Relaxed crystal structures

Na2ReO4 (Fd-3m), relaxed in r2SCAN:
{"group": "Fd-3m", "origin": 2, "cell": {"a": 9.086}, "sites": [["Re", "8a", 0.125, 0.125, 0.125], ["Na", "16d", 0.5, 0.5, 0.5], ["O", "32e", 0.2386, 0.2386, 0.2386]]}

NaTi2O4 (Fd-3m), relaxed in r2SCAN:
{"group": "Fd-3m", "origin": 2, "cell": {"a": 8.634}, "sites": [["Na", "8a", 0.125, 0.125, 0.125], ["Ti", "16d", 0.5, 0.5, 0.5], ["O", "32e", 0.2684, 0.2684, 0.2684]]}

AgCr2O4 (Fd-3m), relaxed in r2SCAN:
{"group": "Fd-3m", "origin": 2, "cell": {"a": 8.57}, "sites": [["Ag", "8a", 0.125, 0.125, 0.125], ["Cr", "16d", 0.5, 0.5, 0.5], ["O", "32e", 0.2716, 0.2716, 0.2716]]}
